Relaxed point defects in Ge2SeS (Pmc21)

Each is one defect in a periodic cell, named by the atoms that it adds and removes. Nearby atoms may have rearranged, and its site needn't be the most stable one. Unless it was free, the lattice is the bulk crystal's, which may come from another functional.

One S vacancy (Ge24S11Se12, charge +2), loosely relaxed in r2SCAN+rVV10:
47
Lattice="-3.703 8.9973 0 -11.1091 0 0 0 -4.4986 10.7473" pbc="T T T"
Ge -11.063 0.414 0.043
Ge -3.648 5.043 0.003
Ge -11.159 5.112 0.04
Ge -7.352 0.426 0.085
Ge -3.612 0.42 0.111
Ge -7.255 5.079 0.066
Ge -9.239 2.08 1.913
Ge -12.992 6.059 2.619
Ge -5.615 6.105 2.634
Ge -9.311 6.219 2.551
Ge -1.899 1.541 2.735
Ge -5.689 1.595 2.808
Se -11.103 -1.158 2.895
Se -3.729 -1.147 2.914
Se -11.209 3.337 2.914
Se -7.526 -1.133 2.952
Se -3.781 3.219 3.116
Se -7.477 3.366 3.196
S -12.956 5.505 5.009
S -9.396 5.774 5.014
S -5.622 0.855 5.131
S -1.819 0.869 5.082
S -5.452 5.765 5.122
Ge -11.424 -0.985 5.406
Ge -3.715 -0.579 5.431
Ge -11.1 3.999 5.373
Ge -7.107 -1.015 5.471
Ge -3.682 4.014 5.533
Ge -7.436 4.359 5.78
Ge -5.567 2.829 7.982
Ge -12.933 2.88 7.983
Ge -5.585 -1.581 8.113
Ge -1.819 -1.568 8.091
Ge -9.229 2.875 8.084
Ge -9.241 -1.583 8.169
Se -3.683 -3.257 8.348
Se -7.403 1.138 8.323
Se -11.06 1.178 8.288
Se -3.678 1.174 8.268
Se -11.074 -3.276 8.373
Se -7.403 -3.299 8.399
S -12.924 3.399 10.35
S -5.518 3.375 10.335
S -5.502 -1.039 10.416
S -1.82 -1.019 10.401
S -9.193 3.385 10.428
S -9.223 -0.967 10.563

One S vacancy (Ge24S11Se12, charge -2), loosely relaxed in r2SCAN+rVV10:
47
Lattice="-3.703 8.9973 0 -11.1091 0 0 0 -4.4986 10.7473" pbc="T T T"
Ge -3.638 5.007 0.024
Ge -11.048 0.549 0.1
Ge -7.409 0.561 0.14
Ge -3.667 0.557 0.065
Ge -7.375 4.955 0.106
Ge -5.565 1.76 2.566
Ge -1.768 1.646 2.715
Ge -5.663 5.756 2.679
Se -7.439 3.392 2.815
Ge -9.382 6.029 2.829
Ge -12.948 6.065 2.768
Se -3.636 3.425 2.88
Se -7.445 7.649 2.901
Se -3.836 7.572 2.864
Se -7.464 -1.144 3.096
Se -10.938 3.125 3.22
Ge -9.376 0.976 3.606
S -5.451 1.13 4.903
S -1.896 0.957 4.976
S -5.583 5.44 5.055
S -9.234 5.476 5.144
S -12.971 5.586 5.122
Ge -11.025 -0.46 5.157
Ge -3.727 -0.561 5.297
Ge -7.442 3.793 5.261
Ge -7.564 0.062 5.395
Ge -3.695 3.955 5.374
Ge -11.138 3.992 5.553
Ge -9.275 -1.58 7.894
Ge -1.853 -1.605 7.933
Ge -5.584 -1.569 7.99
Ge -12.966 2.959 8.064
Ge -9.258 2.992 8.089
Ge -5.543 3.002 8.079
Se -11.107 -3.297 8.306
Se -3.715 -3.298 8.325
Se -11.091 1.258 8.289
Se -3.698 1.251 8.314
Se -7.41 -3.266 8.363
Se -7.383 1.298 8.376
S -9.239 -1.049 10.287
S -1.803 -1.026 10.31
S -5.52 -1.039 10.365
S -12.926 3.466 10.42
S -9.274 3.522 10.444
S -5.514 3.501 10.423
Ge -11.041 0.505 10.727

One S vacancy (Ge24S11Se12, charge +3, atomic moments summing to 0.7 μB), loosely relaxed in r2SCAN+rVV10:
47
Lattice="-3.703 8.9973 0 -11.1091 0 0 0 -4.4986 10.7473" pbc="T T T"
Ge -11.16 5.137 0.037
Ge -3.65 5.061 -0.001
Ge -11.068 0.405 0.053
Ge -7.37 0.426 0.088
Ge -3.614 0.415 0.125
Ge -7.249 5.103 0.069
Ge -9.247 2.079 1.883
Ge -9.32 6.215 2.53
Ge -13.004 6.048 2.609
Ge -5.613 6.083 2.632
Ge -1.898 1.537 2.769
Ge -5.691 1.571 2.819
Se -11.107 -1.178 2.884
Se -3.72 -1.155 2.874
Se -7.53 -1.141 2.921
Se -11.196 3.294 2.945
Se -3.783 3.185 3.155
Se -7.488 3.301 3.191
S -12.94 5.506 5.005
S -9.384 5.777 5.009
S -5.626 0.837 5.121
S -1.833 0.853 5.081
S -5.452 5.766 5.124
Ge -11.427 -0.992 5.406
Ge -7.122 -1.028 5.444
Ge -3.734 -0.618 5.392
Ge -11.084 4.01 5.407
Ge -3.671 4.04 5.569
Ge -7.436 4.389 5.825
Ge -5.549 2.823 7.98
Ge -12.93 2.876 7.973
Ge -5.588 -1.558 8.124
Ge -1.814 -1.547 8.109
Ge -9.215 2.889 8.094
Ge -9.237 -1.567 8.183
Se -3.672 1.172 8.248
Se -3.687 -3.226 8.339
Se -7.405 1.149 8.303
Se -11.047 1.196 8.264
Se -11.078 -3.251 8.382
Se -7.406 -3.277 8.396
S -12.928 3.393 10.339
S -5.515 3.365 10.331
S -5.503 -1.026 10.419
S -1.814 -1.003 10.409
S -9.198 3.389 10.434
S -9.222 -0.942 10.568

One S vacancy (Ge24S11Se12, charge +1, atomic moments summing to 0.5 μB), loosely relaxed in r2SCAN+rVV10:
47
Lattice="-3.703 8.9973 0 -11.1091 0 0 0 -4.4986 10.7473" pbc="T T T"
Ge -11.088 0.432 0.033
Ge -3.628 0.514 0.038
Ge -7.34 0.456 0.06
Ge -11.152 5.042 0.118
Ge -7.258 5.031 0.106
Ge -3.637 4.986 0.061
Ge -9.293 1.949 1.907
Ge -5.655 1.553 2.748
Ge -1.902 1.565 2.7
Ge -13.021 6.084 2.685
Ge -5.61 6.088 2.724
Ge -9.32 6.172 2.713
Se -11.185 3.308 2.895
Se -3.731 -1.173 2.993
Se -0.041 -1.195 2.954
Se -7.523 -1.142 3.018
Se -3.79 3.247 2.994
Se -7.469 3.29 3.046
S -12.983 5.468 5.039
S -5.582 0.95 5.112
S -1.797 1.025 5.053
S -5.578 5.537 5.109
S -9.36 5.631 5.076
Ge -3.625 -0.522 5.449
Ge -10.924 -0.394 5.369
Ge -11.105 3.945 5.377
Ge -3.742 3.94 5.432
Ge -7.304 -0.677 5.482
Ge -7.463 4.075 5.565
Ge -5.573 -1.59 8.043
Ge -1.807 -1.569 7.995
Ge -5.567 2.849 8.031
Ge -12.946 2.889 8.033
Ge -9.268 2.876 8.089
Ge -9.252 -1.624 8.171
Se -11.083 -3.304 8.35
Se -3.688 -3.274 8.29
Se -3.68 1.191 8.339
Se -7.395 -3.314 8.367
Se -11.088 1.175 8.374
Se -7.422 1.164 8.367
S -5.506 -1.059 10.386
S -1.823 -1.049 10.384
S -12.928 3.433 10.394
S -9.2 3.441 10.431
S -5.555 3.405 10.39
S -9.231 -1.043 10.573

One S vacancy (Ge24S11Se12, charge -1, atomic moments summing to 0.5 μB), relaxed in r2SCAN+rVV10:
47
Lattice="-3.703 8.9973 0 -11.1091 0 0 0 -4.4986 10.7473" pbc="T T T"
Ge -11.052 0.524 0.039
Ge -3.67 0.5 0.046
Ge -7.378 4.952 0.039
Ge -7.379 0.528 0.057
Ge -5.567 1.739 2.596
Ge -1.74 1.582 2.734
Ge -5.708 5.792 2.666
Ge -12.949 6.181 2.697
Se -7.441 3.348 2.836
Ge -9.538 6.159 2.834
Se -3.609 3.382 2.883
Se -3.869 7.635 2.856
Se -7.52 7.669 2.875
Se -7.651 -0.907 3.145
Se -10.838 2.982 3.271
Ge -9.332 0.98 4.254
S -1.891 0.911 5.01
S -5.409 1.153 4.989
S -5.588 5.462 5.036
S -12.966 5.6 5.04
S -9.278 5.546 5.127
Ge -11.112 -0.582 5.25
Ge -3.735 -0.598 5.305
Ge -7.435 3.882 5.274
Ge -3.67 3.966 5.345
Ge -11.147 4.038 5.568
Ge -7.364 0.006 5.72
Ge -9.259 -1.596 7.893
Ge -5.556 -1.602 7.949
Ge -1.857 -1.609 7.951
Ge -12.967 2.944 8.006
Ge -9.28 2.985 7.992
Ge -5.512 3.016 8.022
Se -11.094 1.234 8.211
Se -11.095 -3.301 8.281
Se -7.394 -3.291 8.307
Se -3.696 -3.324 8.312
Se -3.696 1.236 8.277
Se -7.376 1.318 8.299
S -9.228 -1.045 10.251
S -5.525 -1.028 10.316
S -1.794 -1.026 10.303
S -12.913 3.448 10.368
S -9.271 3.471 10.359
S -5.498 3.47 10.377
Ge -11.037 0.531 10.663
Ge -3.638 0.516 10.73

One Se vacancy (Ge24S12Se11, charge +2), relaxed in r2SCAN+rVV10:
47
Lattice="-3.703 8.9973 0 -11.1091 0 0 0 -4.4986 10.7473" pbc="T T T"
Ge -7.352 5.062 0.005
Ge -3.65 0.387 0.119
Ge -7.38 0.53 0.1
Ge -11.072 0.335 0.185
Ge -11.066 4.68 0.65
Ge -1.931 1.571 2.618
Ge -9.223 1.538 2.667
Ge -5.579 1.612 2.671
Ge -5.609 6.049 2.66
Ge -12.951 6.116 2.69
Ge -9.301 6.14 2.714
Se -11.135 3.243 2.889
Se -7.44 3.301 2.939
Se -3.724 3.327 2.921
Se -3.737 7.764 2.909
Se -7.435 -1.15 2.997
Se -3.736 -1.201 2.952
S -9.321 1.058 5.018
S -5.559 1.076 5.024
S -1.849 1.06 4.966
S -9.278 5.546 5.035
S -5.564 5.499 5.023
S -12.966 5.561 5.019
Ge -11.145 -0.519 5.349
Ge -3.714 -0.47 5.415
Ge -11.127 4.034 5.425
Ge -7.42 3.957 5.377
Ge -3.698 3.961 5.35
Ge -7.436 -0.459 5.453
Ge -1.817 -1.719 8.043
Ge -5.557 -1.566 7.998
Ge -5.562 2.908 8.003
Ge -13.173 3.276 8.01
Ge -9.313 -1.554 8.123
Ge -9.066 3.289 8.116
Se -3.585 1.303 8.232
Se -3.761 -3.424 8.284
Se -7.505 1.309 8.277
Se -11.035 -3.43 8.41
Se -7.422 -3.208 8.358
S -5.484 -0.956 10.309
S -1.829 -1.114 10.379
S -5.539 3.333 10.395
S -12.858 3.387 10.381
S -9.191 -1.062 10.464
S -9.294 3.391 10.459
Ge -3.608 0.554 10.704

One Se vacancy (Ge24S12Se11, charge -2), loosely relaxed in r2SCAN+rVV10:
47
Lattice="-3.703 8.9973 0 -11.1091 0 0 0 -4.4986 10.7473" pbc="T T T"
Ge -3.769 5.053 0.005
Ge -7.503 5.001 0.061
Ge -1.855 1.658 2.643
Ge -12.977 6.039 2.592
Ge -5.635 1.642 2.724
Ge -9.295 1.676 2.725
Ge -9.322 6.008 2.683
Ge -5.59 6.058 2.692
Se -3.733 7.797 2.841
Se -11.154 7.768 2.888
Se -7.462 7.772 2.894
Se -3.755 3.307 3.026
Se -11.143 3.366 3.098
Se -7.454 3.329 3.164
S -9.302 0.965 5.037
S -5.593 0.956 5.034
S -1.881 1.001 4.953
S -13.001 5.592 5.018
S -9.318 5.635 5.118
S -5.541 5.598 5.072
Ge -11.168 -0.6 5.309
Ge -3.71 -0.575 5.328
Ge -7.458 -0.618 5.363
Ge -3.714 4.044 5.493
Ge -11.135 4.057 5.593
Ge -7.502 4.106 5.729
Ge -5.629 2.737 7.994
Ge -9.32 -1.499 8.131
Ge -5.576 -1.292 8.122
Ge -9.446 2.969 8.068
Ge -1.776 -1.321 8.206
Se -11.144 -3.237 8.276
Se -7.43 -3.169 8.292
Se -3.682 -3.035 8.272
Se -3.785 1.11 8.312
Se -7.597 1.192 8.361
Ge -11.674 1.732 8.395
S -12.695 3.263 10.081
S -5.551 3.475 10.277
S -9.166 3.659 10.317
S -5.647 -1.057 10.506
S -9.359 -1.023 10.453
S -1.874 -0.993 10.541
Ge -10.922 -4.194 10.56
Ge -7.42 -4.003 10.705
Ge -3.588 -3.823 10.679
Ge -11.152 0.695 10.697

One Se vacancy (Ge24S12Se11, charge +1, atomic moments summing to 0.5 μB), relaxed in r2SCAN+rVV10:
47
Lattice="-3.703 8.9973 0 -11.1091 0 0 0 -4.4986 10.7473" pbc="T T T"
Ge -11.071 0.418 0.038
Ge -7.364 0.53 0.128
Ge -11.077 4.738 0.629
Ge -1.954 1.592 2.581
Ge -9.235 1.571 2.652
Ge -5.582 1.617 2.68
Ge -5.6 6.044 2.685
Ge -12.966 6.133 2.683
Ge -9.295 6.152 2.707
Se -11.152 3.287 2.86
Se -3.742 3.341 2.939
Se -3.739 7.773 2.916
Se -3.728 -1.2 2.957
Se -7.44 -1.146 2.991
Se -7.437 3.303 2.974
S -1.85 1.068 4.943
S -9.324 1.069 5.003
S -5.559 1.061 5.037
S -5.562 5.508 5.045
S -12.969 5.569 5.011
S -9.282 5.554 5.032
Ge -11.149 -0.503 5.361
Ge -3.7 -0.479 5.423
Ge -11.129 4.044 5.378
Ge -3.691 3.961 5.41
Ge -7.443 -0.465 5.469
Ge -7.425 3.969 5.453
Ge -5.547 -1.562 7.995
Ge -5.561 2.902 7.996
Ge -9.318 -1.563 8.111
Ge -1.797 -1.597 8.083
Ge -12.635 2.862 8.123
Se -3.716 -3.314 8.25
Ge -9.524 2.932 8.169
Se -11.076 -3.355 8.346
Se -7.542 1.283 8.284
Se -3.54 1.282 8.256
Se -7.413 -3.23 8.372
S -5.51 -0.979 10.319
S -1.825 -1.077 10.45
S -12.849 3.402 10.414
S -5.537 3.373 10.35
S -9.228 -1.057 10.451
S -9.267 3.443 10.458
Ge -3.641 -4.036 10.742
Ge -7.373 0.553 10.728
Ge -3.634 0.552 10.697

One Se vacancy (Ge24S12Se11, charge -1, atomic moments summing to 0.6 μB), loosely relaxed in r2SCAN+rVV10:
47
Lattice="-3.703 8.9973 0 -11.1091 0 0 0 -4.4986 10.7473" pbc="T T T"
Ge -7.375 0.582 0.008
Ge -7.496 5.077 0.012
Ge -11.212 5.016 0.18
Ge -12.988 6.09 2.565
Ge -9.301 1.619 2.729
Ge -5.612 1.629 2.716
Ge -1.877 1.603 2.684
Ge -9.318 6.055 2.677
Ge -5.607 6.063 2.664
Se -3.754 7.805 2.84
Se -7.45 -1.19 2.895
Se -3.757 -1.212 2.917
Se -3.743 3.308 3.003
Se -11.152 3.298 3.081
Se -7.46 3.304 3.106
S -9.306 0.955 5.044
S -5.585 0.982 5.039
S -1.876 1.003 5.009
S -12.996 5.597 4.965
S -5.561 5.57 5.039
S -9.316 5.593 5.069
Ge -11.161 -0.617 5.312
Ge -7.446 -0.608 5.374
Ge -3.715 -0.555 5.371
Ge -3.711 4.026 5.451
Ge -11.158 4.059 5.53
Ge -7.459 4.062 5.599
Ge -5.582 2.748 7.934
Ge -9.505 3.047 8.024
Ge -9.326 -1.498 8.104
Ge -5.566 -1.317 8.1
Se -3.683 -3.071 8.249
Ge -1.787 -1.386 8.198
Se -11.127 -3.264 8.257
Se -7.422 -3.147 8.297
Se -7.619 1.231 8.309
Se -3.664 1.161 8.274
Ge -11.671 1.778 8.739
S -12.71 3.369 10.231
S -5.538 3.454 10.24
S -9.205 3.635 10.313
S -9.356 -1.002 10.436
S -5.631 -0.997 10.467
Ge -10.978 -4.127 10.586
S -1.89 -1.081 10.551
Ge -3.592 -3.887 10.675
Ge -3.75 0.564 10.715

One Ge vacancy (Ge23S12Se12, charge -2), relaxed in r2SCAN+rVV10:
47
Lattice="-3.703 8.9973 0 -11.1091 0 0 0 -4.4986 10.7473" pbc="T T T"
Ge -7.346 0.522 0.042
Ge -11.067 0.511 0.08
Ge -3.685 0.503 0.054
Ge -3.647 4.986 0.084
Ge -11.046 4.928 0.173
Ge -7.367 4.911 0.203
Ge -5.658 1.729 2.625
Ge -1.815 1.729 2.656
Ge -12.977 6.059 2.741
Se -7.499 3.346 2.838
Ge -5.584 6.023 2.766
Ge -9.328 6.087 2.753
Se -11.081 3.326 2.885
Se -3.735 -1.225 2.973
Se -0.017 -1.202 2.966
Se -3.741 3.387 2.965
Se -7.451 -1.209 3.052
S -9.276 1.005 5.037
S -5.587 1.105 4.978
S -1.852 1.092 4.992
S -12.987 5.54 5.078
S -9.268 5.485 5.062
S -5.602 5.512 5.111
Ge -11.128 3.897 5.283
Ge -7.436 3.869 5.266
Ge -11.051 -0.471 5.43
Ge -3.724 -0.426 5.368
Ge -3.726 3.975 5.43
Ge -7.492 -0.43 5.509
Ge -9.258 2.816 7.95
Ge -9.254 -1.567 8.033
Ge -5.548 -1.57 8.047
Ge -1.855 -1.577 8.032
Ge -12.94 2.897 8.055
Ge -5.576 2.908 8.061
Se -11.1 -3.275 8.34
Se -7.391 -3.273 8.321
Se -3.693 -3.292 8.331
Se -11.113 1.173 8.392
Se -7.378 1.18 8.408
Se -3.696 1.216 8.354
S -9.246 3.473 10.341
S -9.224 -1.099 10.399
S -5.503 -1.077 10.425
S -1.839 -1.072 10.41
S -12.921 3.46 10.392
S -5.513 3.47 10.402

One Ge vacancy (Ge23S12Se12, charge -1, atomic moments summing to 0.7 μB), relaxed in r2SCAN+rVV10:
47
Lattice="-3.703 8.9973 0 -11.1091 0 0 0 -4.4986 10.7473" pbc="T T T"
Ge -3.633 5.033 0.034
Ge -11.048 0.488 0.116
Ge -7.366 0.504 0.092
Ge -3.664 0.514 0.102
Ge -11.02 5.002 0.06
Ge -7.353 4.996 0.066
Ge -5.674 1.763 2.601
Ge -1.813 1.765 2.633
Ge -12.987 5.936 2.823
Ge -5.623 5.919 2.832
Ge -9.326 6.008 2.775
Se -11.102 3.376 2.926
Se -7.502 3.368 2.889
Se -3.751 3.405 2.986
Se -11.179 7.691 2.997
Se -7.439 7.704 2.955
Se -3.741 7.665 2.974
S -9.279 1.001 4.846
S -5.597 1.066 4.94
S -1.863 1.066 4.959
S -9.278 5.486 5.097
S -13.004 5.531 5.152
S -5.6 5.523 5.171
Ge -3.723 -0.463 5.35
Ge -11.137 3.889 5.35
Ge -7.442 3.866 5.326
Ge -11.035 -0.444 5.395
Ge -7.507 -0.424 5.411
Ge -3.746 3.96 5.472
Ge -9.245 -1.581 8.03
Ge -5.549 -1.586 8.036
Ge -1.844 -1.58 8.045
Ge -12.946 2.927 8.047
Ge -9.255 2.927 8.033
Ge -5.544 2.942 8.067
Se -11.09 1.219 8.33
Se -7.384 1.232 8.344
Se -3.687 1.221 8.319
Se -11.091 -3.271 8.386
Se -7.391 -3.283 8.366
Se -3.686 -3.28 8.366
S -9.207 -1.051 10.375
S -5.501 -1.029 10.387
S -1.811 -1.025 10.394
S -12.921 3.433 10.401
S -9.234 3.471 10.414
S -5.513 3.465 10.422

One interstitial S atom (Ge24S13Se12, charge -2), loosely relaxed in r2SCAN+rVV10:
49
Lattice="-3.703 8.9973 0 -11.1091 0 0 0 -4.4986 10.7473" pbc="T T T"
Ge -11.057 0.547 0.007
Ge -7.356 0.477 0.288
Ge -3.617 0.506 0.255
S -11.254 -0.239 2.276
Ge -5.507 1.877 2.522
Ge -9.445 1.235 2.586
Ge -9.241 6.084 2.638
Ge -1.807 1.495 2.651
Se -7.475 3.41 2.704
Se -11.06 3.233 2.809
Se -7.447 -1.176 2.856
Se -7.382 7.759 2.925
Se -3.764 3.565 2.98
Ge -5.688 5.604 2.973
Ge -12.887 5.88 2.961
Se -3.764 6.771 4.288
S -5.63 1.18 4.839
S -9.31 0.887 4.966
S -1.889 1.08 5.015
S -9.249 5.416 4.953
Ge -7.659 3.647 5.227
S -12.413 5.383 5.208
Ge -7.363 -0.52 5.278
Ge -3.81 -0.414 5.299
Ge -10.869 3.715 5.279
S -6.109 5.326 5.285
Ge -3.73 4.506 5.542
Ge -11.193 -0.249 6.032
Ge -9.221 -1.566 7.903
Ge -1.899 -1.538 7.878
Se -11.117 -3.191 8.01
Ge -5.534 3.075 7.981
Ge -12.984 3.159 8.021
Ge -5.548 -1.562 8.054
Ge -9.152 3.27 8.093
Se -3.666 1.349 8.202
Se -7.397 1.401 8.26
Se -11.036 1.552 8.256
Se -7.379 -3.229 8.501
Se -3.694 -3.23 8.477
S -9.248 -0.896 10.212
S -1.774 -0.884 10.192
S -5.518 -0.892 10.347
S -5.476 3.475 10.333
S -12.964 3.448 10.4
S -9.194 3.486 10.515
Ge -11.045 0.634 10.649
Ge -7.387 0.63 10.704
Ge -3.619 0.683 10.665

One interstitial Se atom (Ge24S12Se13, charge -2), relaxed in r2SCAN+rVV10:
49
Lattice="-3.703 8.9973 0 -11.1091 0 0 0 -4.4986 10.7473" pbc="T T T"
Ge -3.635 0.495 0.112
Se -10.904 1.237 0.78
Ge -3.569 7.88 0.775
Ge -5.558 1.931 2.593
Ge -9.21 1.677 2.682
Ge -9.309 6.167 2.696
Ge -1.784 1.662 2.751
Se -7.365 3.733 2.839
Se -3.724 -1.168 2.948
Se -7.523 -1.136 2.94
Ge -5.585 5.954 2.893
Ge -13.075 6.079 2.903
Se -11.108 3.411 3.126
Se -3.697 3.496 3.105
Se -0.086 -1.254 3.49
S -5.652 1.19 4.902
S -9.325 1.054 5.103
S -9.289 5.662 5.072
S -1.898 1.106 5.207
S -12.9 5.607 5.235
S -5.7 5.62 5.239
Ge -7.51 4.005 5.329
Ge -7.454 -0.423 5.378
Ge -3.803 -0.4 5.389
Ge -11.074 4.066 5.53
Ge -3.755 4.178 5.748
Ge -11.146 -0.352 5.879
Ge -12.906 2.833 7.736
Ge -1.809 -1.714 7.782
Ge -9.307 -1.644 7.871
Ge -5.558 -1.552 8.042
Ge -5.55 3.025 7.989
Ge -9.216 3.167 8.031
Se -10.975 1.278 8.142
Se -7.411 1.337 8.101
Se -11.093 -3.341 8.241
Se -3.741 1.255 8.183
Se -7.384 -3.268 8.302
Se -3.722 -3.308 8.354
S -1.792 -0.957 10.103
S -12.657 3.18 10.092
S -9.184 -0.897 10.17
S -5.564 -0.941 10.349
S -5.752 3.253 10.355
S -9.233 3.519 10.444
Ge -3.599 0.515 10.618
Ge -11.07 0.594 10.596
Ge -7.409 0.713 10.569
Ge -7.501 -4.032 10.743

One interstitial Se atom (Ge24S12Se13, charge -1, atomic moments summing to 0.7 μB), relaxed in r2SCAN+rVV10:
49
Lattice="-3.703 8.9973 0 -11.1091 0 0 0 -4.4986 10.7473" pbc="T T T"
Ge -3.633 0.458 0.142
Se -10.535 1.281 0.704
Ge -3.392 7.892 0.755
Ge -5.57 1.804 2.594
Ge -9.405 6.192 2.643
Ge -1.919 1.705 2.771
Ge -9.37 1.766 2.849
Se -7.471 3.52 2.799
Se -3.794 -1.157 2.912
Se -7.593 -1.097 2.921
Ge -5.664 6.033 2.858
Ge -13.123 6.098 2.869
Se -3.756 3.441 3.112
Se -11.216 3.425 3.171
Se -0.157 -1.256 3.444
S -5.667 1.149 4.92
S -9.311 5.655 5.03
S -9.351 1.046 5.148
S -1.963 1.084 5.151
S -12.958 5.627 5.218
S -5.777 5.589 5.186
Ge -7.562 3.985 5.324
Ge -7.472 -0.449 5.381
Ge -3.859 -0.447 5.385
Ge -11.128 4.121 5.597
Ge -3.789 4.185 5.769
Ge -11.24 -0.412 5.868
Ge -12.87 2.795 7.649
Ge -1.811 -1.693 7.907
Ge -9.263 -1.58 7.871
Ge -9.162 3.137 8.024
Ge -5.502 -1.532 8.064
Se -10.95 1.238 8.085
Se -7.322 1.383 8.115
Ge -5.463 3.06 8.057
Se -3.696 1.229 8.171
Se -11.056 -3.291 8.28
Se -7.356 -3.225 8.283
Se -3.696 -3.317 8.391
S -12.598 3.152 9.989
S -9.111 -0.802 10.148
S -1.755 -0.984 10.205
S -5.537 -0.953 10.382
S -5.606 3.302 10.435
S -9.195 3.461 10.417
Ge -3.587 0.503 10.614
Ge -11.027 0.639 10.57
Ge -7.328 0.764 10.58
Ge -7.506 -4.03 10.7

One interstitial Ge atom (Ge25S12Se12, charge +4), relaxed in r2SCAN+rVV10:
49
Lattice="-3.703 8.9973 0 -11.1091 0 0 0 -4.4986 10.7473" pbc="T T T"
Ge -3.675 0.266 0.025
Ge -3.759 5.164 0.012
Ge -11.107 5.201 0.145
Ge -7.262 0.226 0.225
Ge -11.05 0.291 0.165
Ge -9.101 2.1 1.544
Ge -2.018 1.99 1.573
Ge -5.592 1.677 2.648
Se -3.821 7.822 2.637
Ge -5.731 5.845 2.732
Ge -9.4 6.062 2.82
Ge -12.981 6.168 2.812
Se -11.095 3.007 2.864
Se -3.734 3.351 2.856
Se -7.4 3.489 2.905
Se -7.468 7.708 2.851
Se -7.485 -1.097 2.951
Ge -11.11 0.842 3.911
S -5.544 1.016 4.986
S -5.551 5.508 5.123
S -13.061 5.708 5.153
S -9.272 5.689 5.206
Ge -3.79 -0.682 5.327
S -1.75 0.896 5.309
Ge -7.327 -0.575 5.414
S -9.413 0.922 5.374
Ge -3.639 3.948 5.379
Ge -7.444 4.028 5.507
Ge -11.148 4.395 6.069
Ge -11.138 -0.473 6.544
Ge -5.519 2.852 7.871
Ge -5.494 -1.521 8.028
Ge -9.178 2.891 7.991
Ge -13.025 2.961 8.03
Ge -1.865 -1.786 8.167
Ge -9.279 -1.711 8.184
Se -7.371 1.142 8.19
Se -3.645 1.174 8.242
Se -3.727 -3.376 8.337
Se -7.336 -3.263 8.41
Se -11.112 1.262 8.397
Se -11.075 -3.402 8.477
S -5.519 3.31 10.288
S -5.5 -0.971 10.359
S -9.186 3.181 10.389
S -12.87 3.311 10.416
S -9.224 -0.864 10.466
S -1.837 -0.946 10.485
Ge -7.198 0.719 10.706

One interstitial Ge atom (Ge25S12Se12, charge +2), loosely relaxed in r2SCAN+rVV10:
49
Lattice="-3.703 8.9973 0 -11.1091 0 0 0 -4.4986 10.7473" pbc="T T T"
Ge -11.064 0.344 0.081
Ge -3.605 0.268 0.276
Ge -7.322 0.188 0.413
Ge -9.307 2.04 1.5
Ge -1.875 1.632 2.642
Ge -5.597 1.644 2.662
Ge -5.7 5.915 2.741
Ge -13.011 5.957 2.707
Se -11.049 3.243 2.846
Ge -9.25 6.01 2.75
Se -3.846 7.625 2.818
Se -11.115 7.694 2.848
Se -7.515 3.267 2.896
Se -7.444 7.775 2.903
Se -3.749 3.365 2.992
S -9.321 0.549 4.489
Ge -9.249 2.822 4.784
S -5.613 1.044 4.967
S -1.839 1.047 4.96
S -13.053 5.655 5.124
S -5.511 5.636 5.192
S -9.267 5.856 5.242
Ge -11.256 -0.694 5.294
Ge -7.353 -0.61 5.318
Ge -3.721 -0.471 5.353
Ge -3.711 4.003 5.468
Ge -11.143 4.511 6.15
Ge -7.364 4.472 6.166
Ge -9.318 -1.595 8.009
Ge -5.56 -1.474 8.022
Ge -12.936 2.944 8.016
Ge -5.559 2.892 7.962
Ge -1.798 -1.548 8.059
Se -11.078 1.222 8.239
Se -7.398 1.189 8.183
Se -3.651 1.247 8.222
Ge -9.247 2.925 8.154
Se -11.092 -3.313 8.41
Se -7.396 -3.189 8.438
Se -3.694 -3.21 8.428
S -5.533 3.304 10.342
S -5.501 -1.018 10.38
S -1.814 -0.997 10.386
S -9.224 -0.902 10.365
S -12.929 3.343 10.418
S -9.165 3.257 10.512
Ge -11.14 0.63 10.736
Ge -3.639 0.55 10.746
Ge -7.23 0.65 10.713

One interstitial Ge atom (Ge25S12Se12, charge +3, atomic moments summing to 0.7 μB), relaxed in r2SCAN+rVV10:
49
Lattice="-3.703 8.9973 0 -11.1091 0 0 0 -4.4986 10.7473" pbc="T T T"
Ge -3.653 0.305 0.091
Ge -7.312 0.255 0.227
Ge -11.066 5.132 0.167
Ge -11.07 0.201 0.254
Ge -9.237 2.135 1.658
Ge -1.933 2.114 1.654
Ge -5.608 1.652 2.627
Ge -5.708 5.849 2.733
Se -3.793 7.575 2.674
Se -11.139 3.424 2.793
Ge -12.92 6.016 2.835
Ge -9.361 6.087 2.827
Se -7.437 3.411 2.917
Se -3.784 3.389 2.855
Se -7.426 7.752 2.885
Se -7.503 -1.147 2.985
Ge -11.083 0.882 3.659
S -5.544 1.042 4.969
S -5.573 5.47 5.125
S -1.708 0.945 5.221
S -13.061 5.653 5.18
S -9.263 5.661 5.207
Ge -3.706 -0.589 5.336
S -9.419 0.957 5.304
Ge -7.369 -0.514 5.441
Ge -3.663 3.914 5.384
Ge -7.468 3.992 5.5
Ge -11.14 4.335 6.045
Ge -11.115 -0.398 6.421
Ge -5.537 2.868 7.901
Ge -5.499 -1.551 8.022
Ge -9.189 2.901 8.022
Ge -13.01 2.951 8.035
Ge -1.856 -1.8 8.107
Ge -9.29 -1.722 8.153
Se -7.379 1.154 8.223
Se -3.655 1.181 8.227
Se -3.732 -3.38 8.377
Se -7.342 -3.293 8.399
Se -11.104 1.25 8.391
Se -11.082 -3.401 8.518
S -5.545 3.284 10.318
S -5.503 -0.989 10.36
S -1.839 -0.949 10.443
S -12.872 3.283 10.422
S -9.199 3.254 10.424
S -9.191 -0.913 10.455
Ge -3.744 0.646 10.731
Ge -7.198 0.685 10.745
